Relaxed structures from a DFT study of gaseous CH2OH; name: hydroxymethyl radical

They can include metastable forms and fragments. An ion may have rearranged or come apart. Learned potentials proposed many of the starting structures.

The neutral form of the molecule with SMILES [CH2]O (1 C, 3 H and 1 O atoms, doublet), relaxed in ωB97X-D3(BJ):
5
pbc="F F F"
C -0.432 0.04 0.141
O 0.794 -0.544 0.023
H -0.578 1.036 -0.264
H -1.247 -0.668 0.2
H 1.463 0.136 -0.099

The cation of the molecule with SMILES [CH2]O (1 C, 3 H and 1 O atoms, charge +1, singlet), relaxed in ωB97X-D3(BJ):
5
pbc="F F F"
C -0.408 0 0.023
O 0.733 -0.493 0.077
H -0.567 1.055 -0.219
H -1.233 -0.683 0.23
H 1.476 0.122 -0.111

The anion of the molecule with SMILES [CH2]O (1 C, 3 H and 1 O atoms, charge -1, singlet), relaxed in ωB97X-D3(BJ):
5
pbc="F F F"
C -0.394 0.027 -0.358
O 0.825 -0.07 0.522
H -0.87 0.989 -0.076
H -1.085 -0.751 0.028
H 1.523 -0.196 -0.116

The neutral form of the molecule with SMILES [CH]O (1 C, 2 H and 1 O atoms, singlet), relaxed in ωB97X-D3(BJ):
4
pbc="F F F"
C 0.47 0.326 -0.355
O -0.501 -0.264 0.294
H 1.376 -0.15 0.086
H -1.345 0.088 -0.025

The cation of the molecule with SMILES [CH]O (1 C, 2 H and 1 O atoms, charge +1, doublet), relaxed in ωB97X-D3(BJ):
4
pbc="F F F"
C 0.468 0.213 -0.245
O -0.543 -0.231 0.267
H 1.496 -0.085 0.025
H -1.421 0.103 -0.047
